Relaxed structures: CuAu(101) on Ta-ended Ta2N(0001) (ε-Fe2N structure)

The metal film is strained to fit the substrate, and the learned potential PET-MAD placed it. DFT then relaxed the substrate's upper half and the film's two nearest planes, with the rest of the film rigid.

The strained film alone (36 Au and 36 Cu atoms), relaxed in r2SCAN+rVV10:
72
Lattice="5.2789 0 0 -2.6394 22.8585 0 0 0 28.2392" pbc="T T F"
Au 0.186 1.521 16.103
Cu 2.836 1.555 16.092
Cu 4.32 3.999 16.087
Au 1.666 4.051 16.097
Au 3.194 6.534 16.095
Cu 0.56 6.585 16.105
Cu 2.006 8.999 16.106
Au -0.642 9.121 16.117
Au 0.669 11.758 16.127
Cu 3.315 11.879 16.105
Au 2.048 14.319 16.09
Cu -0.608 14.371 16.093
Cu 0.87 16.846 16.106
Au -1.758 16.856 16.093
Au -0.233 19.353 16.104
Cu 2.403 19.399 16.101
Cu -1.365 21.87 16.107
Au 1.271 21.877 16.101
Au 2.691 10.414 18.208
Cu 4.74 0.232 18.275
Au 2.08 0.268 18.257
Cu 0.91 2.791 18.274
Au 3.531 2.813 18.281
Cu 2.36 5.339 18.274
Au -0.292 5.352 18.263
Au 1.165 7.889 18.291
Cu 3.815 7.875 18.264
Cu 0.075 10.4 18.282
Cu 1.592 12.927 18.284
Au -1.078 12.95 18.29
Cu 3.022 15.436 18.266
Au 0.354 15.486 18.269
Cu -0.812 17.98 18.275
Au 1.799 18.033 18.263
Cu 0.644 20.54 18.273
Au -2.018 20.575 18.279
Au -0.159 1.72 20.43
Cu 2.48 1.72 20.43
Au 1.307 4.26 20.43
Cu 3.946 4.26 20.43
Cu 0.134 6.8 20.43
Au 2.773 6.8 20.43
Au -1.039 9.34 20.43
Cu 1.6 9.34 20.43
Au 0.427 11.88 20.43
Cu 3.067 11.88 20.43
Cu -0.746 14.419 20.43
Au 1.894 14.419 20.43
Au -1.919 16.959 20.43
Cu 0.72 16.959 20.43
Au -0.453 19.499 20.43
Cu 2.187 19.499 20.43
Cu -1.626 22.039 20.43
Au 1.014 22.039 20.43
Au 1.341 0.721 22.646
Cu 3.98 0.721 22.646
Cu 0.167 3.261 22.646
Au 2.807 3.261 22.646
Cu 1.634 5.801 22.646
Au 4.273 5.801 22.646
Au 0.461 8.34 22.646
Cu 3.1 8.34 22.646
Cu -0.712 10.88 22.646
Au 1.927 10.88 22.646
Cu 0.754 13.42 22.646
Au 3.394 13.42 22.646
Au -0.419 15.96 22.646
Cu 2.22 15.96 22.646
Cu -1.592 18.5 22.646
Au 1.047 18.5 22.646
Cu -0.126 21.04 22.646
Au 2.514 21.04 22.646

The substrate's slab alone (30 N and 60 Ta atoms), relaxed in r2SCAN+rVV10:
90
Lattice="5.2789 0 0 -2.6394 22.8585 0 0 0 28.2392" pbc="T T F"
N 2.64 1.524 5.5
N 0.001 3.048 5.5
N 0 6.095 5.5
N 2.64 7.62 5.5
N 2.64 10.667 5.5
N 0.001 12.191 5.5
N 0 15.239 5.5
N 2.64 16.763 5.5
N 2.64 19.81 5.5
N 0.001 21.335 5.5
Ta 3.474 0 6.427
Ta 0.903 1.564 6.427
Ta 3.543 3.007 6.427
Ta 0.834 4.572 6.427
Ta 3.543 6.136 6.427
Ta 0.903 7.578 6.427
Ta 3.474 9.143 6.427
Ta 0.903 10.707 6.427
Ta 3.543 12.15 6.427
Ta 0.834 13.715 6.427
Ta -1.736 15.279 6.427
Ta 0.904 16.722 6.427
Ta -1.805 18.287 6.427
Ta 0.903 19.851 6.427
Ta -1.736 21.294 6.427
N 0 0 7.675
N 2.64 4.571 7.675
N 0 9.143 7.675
N 2.64 13.715 7.675
N 0 18.287 7.675
Ta 1.759 0 8.859
Ta 4.399 1.523 8.859
Ta 1.76 3.049 8.859
Ta 4.398 4.572 8.859
Ta 1.76 6.095 8.859
Ta -0.879 7.62 8.859
Ta 1.759 9.143 8.859
Ta -0.879 10.667 8.859
Ta 1.76 12.192 8.859
Ta -0.881 13.715 8.859
Ta 1.76 15.238 8.859
Ta -0.879 16.764 8.859
Ta 1.759 18.287 8.859
Ta -0.879 19.81 8.859
Ta 1.76 21.335 8.859
N 2.64 1.525 10.122
N 0.001 3.047 10.123
N 0 6.097 10.122
N 2.64 7.618 10.123
N 2.64 10.669 10.122
N 0.001 12.19 10.123
N 0 15.241 10.122
N 2.64 16.762 10.123
N 2.64 19.812 10.122
N 0.001 21.334 10.123
Ta 3.534 0.001 11.352
Ta 0.876 1.513 11.364
Ta 3.515 3.06 11.363
Ta 0.895 4.572 11.352
Ta 3.515 6.085 11.364
Ta 0.876 7.632 11.363
Ta 3.534 9.144 11.352
Ta 0.876 10.656 11.364
Ta 3.515 12.203 11.363
Ta 0.895 13.716 11.352
Ta 3.515 15.228 11.364
Ta 0.876 16.775 11.363
Ta -1.744 18.288 11.352
Ta 0.876 19.8 11.364
Ta -1.764 21.347 11.363
N 5.272 0.002 12.606
N 2.632 4.574 12.606
N -0.007 9.145 12.606
N 2.632 13.717 12.606
N -0.007 18.289 12.606
Ta 1.823 0.004 13.738
Ta 4.333 1.604 13.715
Ta 1.701 2.981 13.723
Ta 4.463 4.575 13.738
Ta 1.694 6.175 13.715
Ta 4.34 7.552 13.723
Ta 1.823 9.147 13.738
Ta -0.946 10.747 13.715
Ta 1.701 12.124 13.723
Ta -0.816 13.719 13.738
Ta 1.694 15.319 13.715
Ta -0.939 16.696 13.723
Ta 1.823 18.29 13.738
Ta -0.946 19.89 13.715
Ta 1.701 21.267 13.723

The strained film alone (36 Au and 36 Cu atoms), relaxed in r2SCAN+rVV10:
72
Lattice="5.2789 0 0 -2.6394 22.8585 0 0 0 28.2392" pbc="T T F"
Au 0.186 1.285 16.098
Au 1.653 3.825 16.098
Au 3.119 6.365 16.098
Au -0.693 8.905 16.098
Au 0.773 11.444 16.098
Au 2.239 13.984 16.098
Au -1.573 16.524 16.098
Au -0.107 19.064 16.098
Au 1.36 21.604 16.098
Cu 2.857 1.231 16.154
Cu 4.324 3.77 16.154
Cu 0.511 6.31 16.154
Cu 1.977 8.85 16.154
Cu 3.444 11.39 16.154
Cu -0.369 13.93 16.154
Cu 1.098 16.47 16.154
Cu 2.564 19.009 16.154
Cu -1.249 21.549 16.154
Au 1.734 0.199 18.295
Cu 4.376 0.211 18.259
Au 3.201 2.739 18.295
Cu 0.564 2.751 18.259
Cu 2.03 5.291 18.259
Au 4.667 5.279 18.295
Au 0.854 7.819 18.295
Cu 3.496 7.831 18.259
Cu -0.316 10.371 18.259
Au 2.321 10.358 18.295
Cu 1.15 12.91 18.259
Au 3.787 12.898 18.295
Au -0.025 15.438 18.295
Cu 2.616 15.45 18.259
Cu -1.196 17.99 18.259
Au 1.441 17.978 18.295
Cu 0.27 20.53 18.259
Au 2.907 20.518 18.295
Cu 2.19 1.644 20.439
Au 4.829 1.644 20.439
Au 1.017 4.184 20.439
Cu 3.656 4.184 20.439
Cu -0.157 6.724 20.439
Au 2.483 6.724 20.439
Cu 1.31 9.263 20.439
Au 3.949 9.263 20.439
Au 0.137 11.803 20.439
Cu 2.776 11.803 20.439
Cu -1.036 14.343 20.439
Au 1.603 14.343 20.439
Cu 0.43 16.883 20.439
Au 3.069 16.883 20.439
Au -0.743 19.423 20.439
Cu 1.896 19.423 20.439
Cu -1.916 21.962 20.439
Au 0.723 21.963 20.439
Au 1.05 0.645 22.655
Cu 3.69 0.645 22.655
Cu -0.123 3.184 22.655
Au 2.517 3.184 22.655
Cu 1.343 5.724 22.655
Au 3.983 5.724 22.655
Au 0.17 8.264 22.655
Cu 2.81 8.264 22.655
Cu -1.003 10.804 22.655
Au 1.637 10.804 22.655
Cu 0.464 13.344 22.655
Au 3.103 13.344 22.655
Au -0.709 15.884 22.655
Cu 1.93 15.884 22.655
Cu -1.883 18.423 22.655
Au 0.757 18.423 22.655
Cu -0.416 20.963 22.655
Au 2.223 20.963 22.655
